Relaxed structures from a DFT study of the hcp Ru(0001) / 7 Cl atoms per nm² / hcp Ru(0001) junction

They can include metastable forms and reference structures, such as a clean host or a free molecule. Learned potentials proposed many of the starting structures, and made any amorphous part.

The stack (4 Cl and 92 Ru atoms), relaxed in r2SCAN under constraints:
96
Lattice="8.1127 0 0 -4.0563 7.0258 0 0 0 35" pbc="T T F"
Ru 0 1.561 6.5
Ru 2.704 1.561 6.5
Ru 5.408 1.561 6.5
Ru -1.352 3.903 6.5
Ru 1.352 3.903 6.5
Ru 4.056 3.903 6.5
Ru -2.704 6.245 6.5
Ru 0 6.245 6.5
Ru 2.704 6.245 6.5
Ru 0 0 8.631
Ru 2.704 0 8.631
Ru 5.408 0 8.631
Ru -1.352 2.342 8.631
Ru 1.352 2.342 8.631
Ru 4.056 2.342 8.631
Ru -2.704 4.684 8.631
Ru 0 4.684 8.631
Ru 2.704 4.684 8.631
Ru -1.355 3.901 10.748
Ru -0.003 1.556 10.763
Ru 2.706 1.561 10.762
Ru 5.406 1.559 10.753
Ru 1.355 3.903 10.755
Ru 4.054 3.899 10.753
Ru -2.709 6.244 10.764
Ru 0.002 6.245 10.755
Ru 2.702 6.242 10.76
Ru 5.418 0.006 12.914
Ru 1.335 2.345 12.902
Ru 4.071 2.35 12.932
Ru 6.749 2.343 12.91
Ru -0.008 4.678 12.893
Ru 2.714 4.689 12.913
Ru 5.403 4.673 12.91
Ru -1.358 7.008 12.903
Ru 4.044 7.018 12.895
Ru 2.693 1.551 14.905
Ru 1.337 3.913 14.938
Ru 0.002 6.222 14.939
Ru 5.426 1.549 15.015
Ru -0.027 1.573 14.999
Ru -1.315 3.921 15.006
Ru 4.053 3.924 15.015
Ru -2.706 6.212 14.999
Ru 2.692 6.237 14.984
Cl 1.122 0.647 16.933
Cl 4.179 0.627 16.924
Cl 2.632 3.305 16.924
Ru -1.135 2.655 17.227
Ru -2.325 4.718 17.224
Cl 2.633 6.205 17.439
Ru 1.354 0.788 19.342
Ru 4.048 0.77 19.331
Ru 6.745 0.787 19.309
Ru 2.685 3.127 19.329
Ru 5.385 3.115 19.256
Ru 0.038 3.157 19.283
Ru -1.31 5.484 19.282
Ru 4.052 5.455 19.311
Ru 1.345 5.467 19.397
Ru 0.004 0.007 21.374
Ru 2.7 0.004 21.41
Ru 5.403 0.02 21.401
Ru 1.351 2.341 21.411
Ru 4.057 2.347 21.39
Ru -1.351 2.363 21.356
Ru -2.688 4.681 21.356
Ru -0.016 4.679 21.418
Ru 2.716 4.674 21.401
Ru 4.062 0.793 23.539
Ru 6.767 0.789 23.531
Ru 0.003 3.129 23.548
Ru 2.714 3.129 23.538
Ru 5.41 3.128 23.539
Ru -1.348 5.471 23.549
Ru 1.362 5.475 23.532
Ru 4.063 5.474 23.531
Ru 1.353 0.786 23.551
Ru 0.007 0.007 25.666
Ru 2.711 0.007 25.666
Ru 5.415 0.007 25.666
Ru -1.345 2.349 25.666
Ru 1.359 2.349 25.666
Ru 4.063 2.349 25.666
Ru -2.697 4.691 25.666
Ru 0.007 4.691 25.666
Ru 2.711 4.691 25.666
Ru 1.359 0.788 27.797
Ru 4.063 0.788 27.797
Ru 6.768 0.788 27.797
Ru 0.007 3.13 27.797
Ru 2.711 3.13 27.797
Ru 5.415 3.13 27.797
Ru -1.345 5.472 27.797
Ru 1.359 5.472 27.797
Ru 4.063 5.472 27.797

The stack (4 Cl and 95 Ru atoms), relaxed in r2SCAN under constraints:
99
Lattice="8.1127 0 0 -4.0563 7.0258 0 0 0 35" pbc="T T F"
Ru 0 1.561 6.5
Ru 2.704 1.561 6.5
Ru 5.408 1.561 6.5
Ru -1.352 3.903 6.5
Ru 1.352 3.903 6.5
Ru 4.056 3.903 6.5
Ru -2.704 6.245 6.5
Ru 0 6.245 6.5
Ru 2.704 6.245 6.5
Ru 0 0 8.631
Ru 2.704 0 8.631
Ru 5.408 0 8.631
Ru -1.352 2.342 8.631
Ru 1.352 2.342 8.631
Ru 4.056 2.342 8.631
Ru -2.704 4.684 8.631
Ru 0 4.684 8.631
Ru 2.704 4.684 8.631
Ru -1.348 3.902 10.747
Ru 4.056 3.903 10.746
Ru -2.704 6.244 10.745
Ru -0.007 1.565 10.775
Ru 2.703 1.561 10.752
Ru 5.411 1.558 10.754
Ru 1.343 3.907 10.768
Ru 0.003 6.244 10.757
Ru 2.695 6.252 10.766
Ru 0.006 0.007 12.898
Ru 2.7 0.002 12.884
Ru 5.415 0.007 12.931
Ru -1.351 2.345 12.92
Ru 1.355 2.342 12.901
Ru 4.055 2.336 12.872
Ru -2.703 4.684 12.867
Ru 0.003 4.681 12.917
Ru 2.699 4.683 12.888
Ru 4.01 3.895 14.914
Ru -2.694 6.31 14.926
Ru 2.648 1.583 14.972
Ru 5.424 1.56 14.997
Ru -1.354 3.912 14.955
Ru 0.012 6.239 14.984
Ru 2.669 6.287 15.018
Ru 0.005 1.551 15.11
Ru 1.347 3.903 15.068
Cl 3.771 5.162 16.958
Ru 1.356 0.798 17.336
Cl 4.775 1.972 17.276
Ru 2.659 3.048 17.337
Cl -1.79 4.19 17.297
Cl -0.63 6.62 17.267
Ru 6.888 0.77 17.371
Ru 0.16 3.034 17.382
Ru 1.513 5.405 17.354
Ru 0.036 1.545 19.53
Ru 1.402 3.908 19.546
Ru 2.715 1.573 19.609
Ru 5.421 1.584 19.566
Ru -1.343 3.919 19.613
Ru 4.061 3.905 19.649
Ru -2.684 6.281 19.641
Ru 0.016 6.251 19.579
Ru 2.74 6.271 19.567
Ru 1.378 0.781 21.677
Ru 4.095 0.775 21.661
Ru 6.79 0.778 21.668
Ru 0.037 3.12 21.671
Ru 2.728 3.124 21.682
Ru 5.446 3.116 21.667
Ru -1.313 5.463 21.674
Ru 1.383 5.466 21.674
Ru 4.077 5.477 21.674
Ru 0.027 1.565 23.819
Ru 2.737 1.561 23.82
Ru 5.437 1.563 23.829
Ru -1.325 3.905 23.823
Ru 1.379 3.905 23.819
Ru 4.089 3.904 23.816
Ru -2.674 6.245 23.818
Ru 0.029 6.249 23.83
Ru 2.735 6.246 23.83
Ru 1.385 0.779 25.947
Ru 4.089 0.779 25.947
Ru 6.793 0.779 25.947
Ru 0.033 3.121 25.947
Ru 2.737 3.121 25.947
Ru 5.441 3.121 25.947
Ru -1.32 5.463 25.947
Ru 1.385 5.463 25.947
Ru 4.089 5.463 25.947
Ru 0.033 1.559 28.078
Ru 2.737 1.559 28.078
Ru 5.441 1.559 28.078
Ru -1.32 3.901 28.078
Ru 1.385 3.901 28.078
Ru 4.089 3.901 28.078
Ru -2.672 6.243 28.078
Ru 0.033 6.243 28.078
Ru 2.737 6.243 28.078

The stack (4 Cl and 93 Ru atoms), relaxed in r2SCAN under constraints:
97
Lattice="8.1127 0 0 -4.0563 7.0258 0 0 0 35" pbc="T T F"
Ru 0 1.561 6.5
Ru 2.704 1.561 6.5
Ru 5.408 1.561 6.5
Ru -1.352 3.903 6.5
Ru 1.352 3.903 6.5
Ru 4.056 3.903 6.5
Ru -2.704 6.245 6.5
Ru 0 6.245 6.5
Ru 2.704 6.245 6.5
Ru 0 0 8.631
Ru 2.704 0 8.631
Ru 5.408 0 8.631
Ru -1.352 2.342 8.631
Ru 1.352 2.342 8.631
Ru 4.056 2.342 8.631
Ru -2.704 4.684 8.631
Ru 0 4.684 8.631
Ru 2.704 4.684 8.631
Ru -1.35 3.901 10.743
Ru 0.001 1.562 10.761
Ru 2.7 1.56 10.758
Ru 5.408 1.56 10.75
Ru 1.354 3.899 10.755
Ru 4.051 3.899 10.76
Ru -2.706 6.246 10.759
Ru 0.003 6.244 10.751
Ru 2.702 6.245 10.768
Ru 0.006 0.015 12.903
Ru 5.394 0.013 12.904
Ru 1.35 2.349 12.933
Ru 4.06 2.333 12.921
Ru 6.75 2.345 12.889
Ru 0.002 4.679 12.886
Ru 2.696 4.666 12.899
Ru 5.401 4.677 12.887
Ru -1.343 7.02 12.91
Ru -1.348 3.917 14.934
Ru 2.692 6.231 14.898
Ru 2.697 1.543 15.043
Ru -0.021 1.579 15.012
Ru 5.403 1.57 15.013
Ru 1.343 3.886 14.998
Ru 4.036 3.894 15.012
Ru 0.008 6.245 14.971
Ru -2.718 6.257 14.975
Cl 4.084 5.448 16.859
Ru 2.713 0.056 17.203
Cl 6.856 1.33 17.199
Ru 1.437 2.26 17.199
Ru 3.951 2.275 17.195
Cl -1.347 4.49 17.198
Cl 1.306 5.519 17.557
Ru -0.032 1.587 19.385
Ru 2.684 1.567 19.356
Ru 5.388 1.616 19.394
Ru 1.347 3.919 19.382
Ru 4.041 3.918 19.394
Ru -2.731 6.271 19.43
Ru -0.007 6.286 19.436
Ru -1.386 3.942 19.466
Ru 2.688 6.265 19.508
Ru -0.006 0.041 21.496
Ru 2.67 0.022 21.495
Ru 5.381 0.046 21.507
Ru -1.368 2.373 21.514
Ru 1.328 2.364 21.484
Ru 4.037 2.376 21.46
Ru -0.015 4.701 21.513
Ru 2.686 4.692 21.498
Ru 5.383 4.708 21.511
Ru -0.022 1.587 23.65
Ru 2.684 1.589 23.643
Ru 5.384 1.592 23.642
Ru 1.334 3.926 23.642
Ru 4.031 3.927 23.644
Ru -0.021 6.274 23.642
Ru 2.684 6.272 23.633
Ru -1.378 3.929 23.658
Ru -2.73 6.27 23.651
Ru 2.682 0.028 25.77
Ru 5.386 0.028 25.77
Ru 8.09 0.028 25.77
Ru 1.33 2.37 25.77
Ru 4.034 2.37 25.77
Ru 6.738 2.37 25.77
Ru -0.023 4.711 25.77
Ru 2.682 4.711 25.77
Ru 5.386 4.711 25.77
Ru -0.023 1.589 27.901
Ru 2.682 1.589 27.901
Ru 5.386 1.589 27.901
Ru -1.375 3.931 27.901
Ru 1.33 3.931 27.901
Ru 4.034 3.931 27.901
Ru -2.727 6.273 27.901
Ru -0.023 6.273 27.901
Ru 2.682 6.273 27.901

The stack (4 Cl and 90 Ru atoms), relaxed in r2SCAN under constraints:
94
Lattice="8.1127 0 0 -4.0563 7.0258 0 0 0 35" pbc="T T F"
Ru 0 1.561 6.5
Ru 2.704 1.561 6.5
Ru 5.408 1.561 6.5
Ru -1.352 3.903 6.5
Ru 1.352 3.903 6.5
Ru 4.056 3.903 6.5
Ru -2.704 6.245 6.5
Ru 0 6.245 6.5
Ru 2.704 6.245 6.5
Ru 0 0 8.631
Ru 2.704 0 8.631
Ru 5.408 0 8.631
Ru -1.352 2.342 8.631
Ru 1.352 2.342 8.631
Ru 4.056 2.342 8.631
Ru -2.704 4.684 8.631
Ru 0 4.684 8.631
Ru 2.704 4.684 8.631
Ru 0.001 1.562 10.762
Ru 2.7 1.562 10.76
Ru 5.411 1.56 10.754
Ru -1.348 3.9 10.759
Ru 1.351 3.9 10.761
Ru 4.054 3.903 10.763
Ru -2.704 6.244 10.762
Ru -0.001 6.24 10.755
Ru 2.705 6.24 10.757
Ru -0.002 0.004 12.915
Ru 2.703 0.002 12.906
Ru -1.343 2.344 12.922
Ru 1.35 2.348 12.937
Ru 4.051 2.343 12.905
Ru -2.697 4.679 12.91
Ru 0.005 4.675 12.936
Ru 2.696 4.68 12.926
Ru 1.359 7.018 12.898
Ru 5.404 1.535 14.932
Ru -2.715 6.236 14.929
Ru 2.722 6.238 14.93
Ru 0.001 6.251 14.945
Ru -0.003 1.533 14.987
Ru 2.716 1.557 14.951
Ru -1.366 3.904 14.965
Ru 1.358 3.909 15.006
Ru 4.074 3.925 14.958
Cl 4.043 0.816 16.985
Cl 5.44 4.205 17.116
Cl -0.048 0.755 17.364
Cl 1.349 4.144 17.495
Ru 1.317 1.035 19.522
Ru 4.033 1.051 19.474
Ru 6.758 1.056 19.515
Ru -0.012 3.425 19.548
Ru 2.675 3.403 19.529
Ru 5.394 3.427 19.493
Ru -1.387 5.748 19.55
Ru 1.334 5.735 19.535
Ru 4.05 5.75 19.552
Ru 5.386 0.286 21.545
Ru 4.042 2.612 21.543
Ru -0.024 0.281 21.57
Ru 2.695 0.28 21.554
Ru -1.378 2.616 21.559
Ru 1.341 2.617 21.575
Ru -2.719 4.956 21.565
Ru -0.023 4.967 21.582
Ru 2.688 4.959 21.574
Ru 1.337 1.057 23.717
Ru 4.04 1.06 23.719
Ru 6.739 1.06 23.721
Ru -0.02 3.4 23.726
Ru 2.691 3.398 23.72
Ru 5.39 3.398 23.718
Ru -1.37 5.746 23.723
Ru 1.336 5.746 23.725
Ru 4.039 5.742 23.718
Ru -0.017 0.276 25.849
Ru 2.687 0.276 25.849
Ru 5.391 0.276 25.849
Ru -1.369 2.618 25.849
Ru 1.335 2.618 25.849
Ru 4.039 2.618 25.849
Ru -2.721 4.96 25.849
Ru -0.017 4.96 25.849
Ru 2.687 4.96 25.849
Ru 1.335 1.057 27.98
Ru 4.039 1.057 27.98
Ru 6.743 1.057 27.98
Ru -0.017 3.399 27.98
Ru 2.687 3.399 27.98
Ru 5.391 3.399 27.98
Ru -1.369 5.741 27.98
Ru 1.335 5.741 27.98
Ru 4.039 5.741 27.98

One of the parted halves (4 Cl and 48 Ru atoms), relaxed in r2SCAN with the first 18 atoms held:
52
Lattice="8.1127 0 0 -4.0563 7.0258 0 0 0 35" pbc="T T F"
Ru 0 0.001 25.725
Ru 2.704 0.001 25.725
Ru 5.408 0.001 25.725
Ru -1.352 2.343 25.725
Ru 1.352 2.343 25.725
Ru 4.056 2.343 25.725
Ru -2.704 4.685 25.725
Ru 0 4.685 25.725
Ru 2.704 4.685 25.725
Ru 1.352 0.782 27.856
Ru 4.056 0.782 27.856
Ru 6.76 0.782 27.856
Ru 0 3.124 27.856
Ru 2.704 3.124 27.856
Ru 5.408 3.124 27.856
Ru -1.352 5.466 27.856
Ru 1.352 5.466 27.856
Ru 4.056 5.466 27.856
Cl 2.704 1.558 15.418
Cl 7.168 1.406 16.941
Cl 4.375 4.802 16.941
Cl 0.608 5.513 16.942
Ru 2.839 0.096 17.399
Ru 1.364 2.177 17.396
Ru 3.906 2.415 17.396
Ru 6.768 0.813 19.342
Ru 4.078 5.444 19.345
Ru 1.32 5.458 19.345
Ru 1.323 0.718 19.358
Ru 4.129 0.794 19.358
Ru -0.031 3.128 19.405
Ru 2.659 3.181 19.357
Ru 5.426 3.151 19.405
Ru -1.341 5.439 19.405
Ru 6.754 2.324 21.446
Ru 0.017 4.69 21.446
Ru 2.7 4.696 21.427
Ru 5.396 4.699 21.446
Ru 1.364 7.023 21.426
Ru 4.046 7.018 21.426
Ru 2.714 0.011 21.462
Ru 1.355 2.33 21.461
Ru 4.043 2.346 21.461
Ru 1.348 0.775 23.607
Ru 4.064 0.783 23.607
Ru 6.76 0.779 23.61
Ru -0.004 3.123 23.58
Ru 2.699 3.133 23.607
Ru 5.409 3.129 23.58
Ru -1.349 5.464 23.58
Ru 1.356 5.469 23.61
Ru 4.053 5.47 23.61

One of the parted halves (3 Cl and 48 Ru atoms), relaxed in r2SCAN with the first 18 atoms held:
51
Lattice="8.1127 0 0 -4.0563 7.0258 0 0 0 35" pbc="T T F"
Ru 0 0.001 25.725
Ru 2.704 0.001 25.725
Ru 5.408 0.001 25.725
Ru -1.352 2.343 25.725
Ru 1.352 2.343 25.725
Ru 4.056 2.343 25.725
Ru -2.704 4.685 25.725
Ru 0 4.685 25.725
Ru 2.704 4.685 25.725
Ru 1.352 0.782 27.856
Ru 4.056 0.782 27.856
Ru 6.76 0.782 27.856
Ru 0 3.124 27.856
Ru 2.704 3.124 27.856
Ru 5.408 3.124 27.856
Ru -1.352 5.466 27.856
Ru 1.352 5.466 27.856
Ru 4.056 5.466 27.856
Cl 2.752 1.656 15.437
Cl 1.037 4.834 16.931
Cl 4.76 5.592 16.914
Ru 2.578 0.139 17.386
Ru 4.007 2.279 17.442
Ru 1.454 2.425 17.422
Ru 4.105 0.727 19.333
Ru 1.337 5.457 19.346
Ru 4.086 5.471 19.341
Ru 1.277 0.785 19.364
Ru 6.758 0.794 19.384
Ru -0.044 3.142 19.382
Ru 5.45 3.115 19.365
Ru 2.733 3.192 19.379
Ru -1.362 5.446 19.389
Ru 6.759 2.326 21.445
Ru 0.007 4.697 21.446
Ru 2.708 4.7 21.427
Ru 5.397 4.687 21.449
Ru 1.356 7.021 21.436
Ru 4.049 7.023 21.441
Ru 2.7 0.01 21.467
Ru 1.359 2.346 21.465
Ru 4.053 2.332 21.452
Ru 1.348 0.783 23.607
Ru 4.059 0.776 23.605
Ru 6.76 0.779 23.616
Ru 0 3.128 23.58
Ru 2.707 3.133 23.604
Ru 5.409 3.124 23.577
Ru -1.354 5.462 23.581
Ru 1.355 5.466 23.609
Ru 4.054 5.464 23.608

One of the parted halves (2 Cl and 45 Ru atoms), relaxed in r2SCAN with the first 18 atoms held:
47
Lattice="8.1127 0 0 -4.0563 7.0258 0 0 0 35" pbc="T T F"
Ru 0 1.561 6.5
Ru 2.704 1.561 6.5
Ru 5.408 1.561 6.5
Ru -1.352 3.903 6.5
Ru 1.352 3.903 6.5
Ru 4.056 3.903 6.5
Ru -2.704 6.245 6.5
Ru 0 6.245 6.5
Ru 2.704 6.245 6.5
Ru 0 0 8.631
Ru 2.704 0 8.631
Ru 5.408 0 8.631
Ru -1.352 2.342 8.631
Ru 1.352 2.342 8.631
Ru 4.056 2.342 8.631
Ru -2.704 4.684 8.631
Ru 0 4.684 8.631
Ru 2.704 4.684 8.631
Ru 0 1.559 10.758
Ru 2.703 1.56 10.764
Ru 5.41 1.56 10.756
Ru -1.353 3.901 10.758
Ru 1.353 3.902 10.77
Ru 4.059 3.901 10.76
Ru -2.706 6.243 10.758
Ru 0.001 6.243 10.765
Ru 2.705 6.246 10.759
Ru 1.358 2.344 12.912
Ru 6.753 2.337 12.915
Ru 4.055 2.352 12.907
Ru 0.007 4.688 12.913
Ru 2.713 4.69 12.912
Ru 5.394 4.682 12.924
Ru -1.357 7.023 12.885
Ru 1.36 7.019 12.907
Ru 4.048 7.013 12.925
Ru 5.407 1.559 14.935
Ru -0.035 1.568 14.956
Ru 2.722 1.552 14.963
Ru -1.362 3.868 14.956
Ru 1.358 3.906 14.974
Ru 4.05 3.899 14.953
Ru -2.718 6.236 14.979
Ru 2.697 6.239 14.954
Ru 0.002 6.264 14.963
Cl 0.003 3.122 16.91
Cl -1.368 7.021 16.901

One of the parted halves (2 Cl and 48 Ru atoms), relaxed in r2SCAN with the first 18 atoms held:
50
Lattice="8.1127 0 0 -4.0563 7.0258 0 0 0 35" pbc="T T F"
Ru 0 0.001 25.725
Ru 2.704 0.001 25.725
Ru 5.408 0.001 25.725
Ru -1.352 2.343 25.725
Ru 1.352 2.343 25.725
Ru 4.056 2.343 25.725
Ru -2.704 4.685 25.725
Ru 0 4.685 25.725
Ru 2.704 4.685 25.725
Ru 1.352 0.782 27.856
Ru 4.056 0.782 27.856
Ru 6.76 0.782 27.856
Ru 0 3.124 27.856
Ru 2.704 3.124 27.856
Ru 5.408 3.124 27.856
Ru -1.352 5.466 27.856
Ru 1.352 5.466 27.856
Ru 4.056 5.466 27.856
Cl 2.859 1.466 15.443
Cl -0.459 3.376 16.811
Ru 1.522 2.245 17.366
Ru 2.744 0.043 17.461
Ru 4.041 2.285 17.456
Ru -0.059 3.159 19.243
Ru 1.282 0.743 19.343
Ru 2.705 3.206 19.341
Ru 4.138 0.736 19.375
Ru 6.75 0.747 19.396
Ru 5.401 3.137 19.368
Ru -1.366 5.465 19.367
Ru 1.376 5.494 19.396
Ru 4.037 5.479 19.389
Ru -1.345 2.346 21.447
Ru 1.346 2.346 21.447
Ru 4.056 2.351 21.443
Ru -0.001 4.677 21.444
Ru -1.36 7.023 21.447
Ru 1.362 7.022 21.447
Ru 8.11 0.003 21.451
Ru 2.703 4.688 21.452
Ru 5.4 4.691 21.487
Ru 1.351 0.787 23.601
Ru 4.056 0.782 23.6
Ru 6.76 0.787 23.614
Ru -0.002 3.126 23.576
Ru 2.7 3.124 23.6
Ru 5.409 3.118 23.582
Ru -1.346 5.467 23.581
Ru 1.346 5.465 23.613
Ru 4.058 5.466 23.617

One of the parted halves (45 Ru atoms), relaxed in r2SCAN with the first 18 atoms held:
45
Lattice="8.1127 0 0 -4.0563 7.0258 0 0 0 35" pbc="T T F"
Ru 0 1.561 6.5
Ru 2.704 1.561 6.5
Ru 5.408 1.561 6.5
Ru -1.352 3.903 6.5
Ru 1.352 3.903 6.5
Ru 4.056 3.903 6.5
Ru -2.704 6.245 6.5
Ru 0 6.245 6.5
Ru 2.704 6.245 6.5
Ru 0 0 8.631
Ru 2.704 0 8.631
Ru 5.408 0 8.631
Ru -1.352 2.342 8.631
Ru 1.352 2.342 8.631
Ru 4.056 2.342 8.631
Ru -2.704 4.684 8.631
Ru 0 4.684 8.631
Ru 2.704 4.684 8.631
Ru 0 1.559 10.762
Ru 2.704 1.558 10.762
Ru 5.408 1.559 10.762
Ru -1.352 3.9 10.762
Ru 1.352 3.9 10.762
Ru 4.056 3.9 10.762
Ru -2.704 6.242 10.762
Ru 0 6.242 10.762
Ru 2.704 6.242 10.761
Ru 0 0 12.909
Ru 2.704 0 12.909
Ru 5.408 0 12.909
Ru -1.352 2.342 12.909
Ru 1.352 2.342 12.909
Ru 4.056 2.342 12.909
Ru -2.704 4.683 12.908
Ru 0 4.683 12.909
Ru 2.704 4.684 12.909
Ru 0 1.56 14.96
Ru 2.704 1.56 14.961
Ru 5.408 1.56 14.96
Ru -1.352 3.902 14.961
Ru 1.352 3.902 14.96
Ru 4.056 3.902 14.96
Ru -2.704 6.244 14.96
Ru 0 6.244 14.96
Ru 2.704 6.244 14.96

One of the parted halves (4 Cl and 48 Ru atoms), relaxed in r2SCAN with the first 18 atoms held:
52
Lattice="8.1127 0 0 -4.0563 7.0258 0 0 0 35" pbc="T T F"
Ru 0 0.001 25.725
Ru 2.704 0.001 25.725
Ru 5.408 0.001 25.725
Ru -1.352 2.343 25.725
Ru 1.352 2.343 25.725
Ru 4.056 2.343 25.725
Ru -2.704 4.685 25.725
Ru 0 4.685 25.725
Ru 2.704 4.685 25.725
Ru 1.352 0.782 27.856
Ru 4.056 0.782 27.856
Ru 6.76 0.782 27.856
Ru 0 3.124 27.856
Ru 2.704 3.124 27.856
Ru 5.408 3.124 27.856
Ru -1.352 5.466 27.856
Ru 1.352 5.466 27.856
Ru 4.056 5.466 27.856
Cl 2.704 1.557 15.419
Cl 7.171 1.392 16.938
Cl 4.375 4.798 16.938
Cl 0.612 5.516 16.94
Ru 2.837 0.094 17.399
Ru 1.363 2.176 17.396
Ru 3.906 2.412 17.396
Ru 6.768 0.81 19.341
Ru 4.077 5.442 19.344
Ru 1.32 5.457 19.344
Ru 1.323 0.717 19.359
Ru 4.127 0.792 19.358
Ru -0.032 3.126 19.404
Ru 5.426 3.149 19.404
Ru 2.659 3.179 19.358
Ru -1.341 5.436 19.403
Ru 6.754 2.322 21.445
Ru 0.016 4.689 21.445
Ru 2.699 4.695 21.427
Ru 5.395 4.697 21.445
Ru 1.364 7.022 21.426
Ru 4.046 7.016 21.426
Ru 2.713 0.009 21.462
Ru 1.355 2.329 21.461
Ru 4.042 2.345 21.461
Ru 1.348 0.774 23.607
Ru 4.064 0.782 23.607
Ru 6.76 0.778 23.61
Ru -0.005 3.123 23.58
Ru 2.699 3.132 23.607
Ru 5.409 3.128 23.58
Ru -1.35 5.463 23.58
Ru 1.355 5.468 23.61
Ru 4.052 5.469 23.61

One of the parted halves (2 Cl and 45 Ru atoms), relaxed in r2SCAN with the first 18 atoms held:
47
Lattice="8.1127 0 0 -4.0563 7.0258 0 0 0 35" pbc="T T F"
Ru 0 1.561 6.5
Ru 2.704 1.561 6.5
Ru 5.408 1.561 6.5
Ru -1.352 3.903 6.5
Ru 1.352 3.903 6.5
Ru 4.056 3.903 6.5
Ru -2.704 6.245 6.5
Ru 0 6.245 6.5
Ru 2.704 6.245 6.5
Ru 0 0 8.631
Ru 2.704 0 8.631
Ru 5.408 0 8.631
Ru -1.352 2.342 8.631
Ru 1.352 2.342 8.631
Ru 4.056 2.342 8.631
Ru -2.704 4.684 8.631
Ru 0 4.684 8.631
Ru 2.704 4.684 8.631
Ru 0 1.559 10.758
Ru 2.704 1.561 10.757
Ru 5.408 1.559 10.758
Ru -1.352 3.9 10.756
Ru 1.35 3.9 10.76
Ru 4.058 3.9 10.76
Ru -2.705 6.244 10.765
Ru 0.001 6.244 10.765
Ru 2.704 6.244 10.771
Ru 2.704 0.005 12.886
Ru -1.352 2.35 12.915
Ru 1.358 2.355 12.924
Ru 4.051 2.355 12.924
Ru 0.012 4.68 12.907
Ru 2.704 4.671 12.911
Ru 5.397 4.68 12.907
Ru 1.352 7.018 12.913
Ru 4.056 7.017 12.913
Ru -1.351 3.904 14.934
Ru -0.025 1.586 14.957
Ru 2.704 1.579 14.979
Ru 5.433 1.586 14.956
Ru 1.351 3.91 14.953
Ru 4.058 3.91 14.953
Ru -2.688 6.231 14.964
Ru -0.017 6.232 14.963
Ru 2.704 6.234 14.976
Cl 2.706 0.026 16.901
Cl 6.761 0.773 16.909

One of the parted halves (2 Cl and 48 Ru atoms), relaxed in r2SCAN with the first 18 atoms held:
50
Lattice="8.1127 0 0 -4.0563 7.0258 0 0 0 35" pbc="T T F"
Ru 0 0.001 25.725
Ru 2.704 0.001 25.725
Ru 5.408 0.001 25.725
Ru -1.352 2.343 25.725
Ru 1.352 2.343 25.725
Ru 4.056 2.343 25.725
Ru -2.704 4.685 25.725
Ru 0 4.685 25.725
Ru 2.704 4.685 25.725
Ru 1.352 0.782 27.856
Ru 4.056 0.782 27.856
Ru 6.76 0.782 27.856
Ru 0 3.124 27.856
Ru 2.704 3.124 27.856
Ru 5.408 3.124 27.856
Ru -1.352 5.466 27.856
Ru 1.352 5.466 27.856
Ru 4.056 5.466 27.856
Cl 2.548 1.467 15.443
Cl 5.849 3.404 16.81
Ru 3.887 2.243 17.366
Ru 2.662 0.043 17.459
Ru 1.368 2.285 17.458
Ru 5.466 3.16 19.243
Ru 4.125 0.742 19.343
Ru 2.702 3.205 19.342
Ru 1.27 0.736 19.376
Ru 6.77 0.747 19.395
Ru 0.007 3.137 19.367
Ru -1.339 5.466 19.369
Ru 1.371 5.479 19.389
Ru 4.032 5.494 19.397
Ru 4.062 2.346 21.447
Ru 6.753 2.345 21.446
Ru 1.352 2.351 21.445
Ru 5.409 4.677 21.446
Ru -1.345 7.023 21.446
Ru 4.046 7.022 21.447
Ru 5.411 0.002 21.451
Ru 0.008 4.691 21.486
Ru 2.706 4.687 21.451
Ru 1.352 0.782 23.6
Ru 4.057 0.787 23.601
Ru 6.76 0.787 23.615
Ru -0.002 3.118 23.583
Ru 2.708 3.124 23.6
Ru 5.41 3.126 23.576
Ru -1.358 5.468 23.581
Ru 1.35 5.466 23.616
Ru 4.062 5.465 23.613

One of the parted halves (1 Cl and 45 Ru atoms), relaxed in r2SCAN with the first 18 atoms held:
46
Lattice="8.1127 0 0 -4.0563 7.0258 0 0 0 35" pbc="T T F"
Ru 0 1.561 6.5
Ru 2.704 1.561 6.5
Ru 5.408 1.561 6.5
Ru -1.352 3.903 6.5
Ru 1.352 3.903 6.5
Ru 4.056 3.903 6.5
Ru -2.704 6.245 6.5
Ru 0 6.245 6.5
Ru 2.704 6.245 6.5
Ru 0 0 8.631
Ru 2.704 0 8.631
Ru 5.408 0 8.631
Ru -1.352 2.342 8.631
Ru 1.352 2.342 8.631
Ru 4.056 2.342 8.631
Ru -2.704 4.684 8.631
Ru 0 4.684 8.631
Ru 2.704 4.684 8.631
Ru 0 1.559 10.762
Ru 2.705 1.559 10.755
Ru 5.408 1.559 10.755
Ru -1.352 3.901 10.762
Ru 1.352 3.901 10.762
Ru 4.056 3.899 10.767
Ru -2.702 6.244 10.766
Ru 0 6.243 10.754
Ru 2.702 6.244 10.766
Ru 0 0.003 12.906
Ru 2.712 0.005 12.916
Ru 5.401 0.005 12.916
Ru 1.356 2.339 12.907
Ru 4.057 2.332 12.916
Ru 6.757 2.339 12.906
Ru -2.701 4.68 12.906
Ru 0 4.688 12.907
Ru 2.702 4.681 12.906
Ru 0 1.592 14.952
Ru 2.698 1.563 14.954
Ru 5.415 1.563 14.954
Ru -1.322 3.885 14.952
Ru 1.323 3.886 14.952
Ru 4.056 3.894 14.976
Ru -2.698 6.248 14.975
Ru 0 6.238 14.954
Ru 2.699 6.247 14.976
Cl 4.06 5.461 16.906
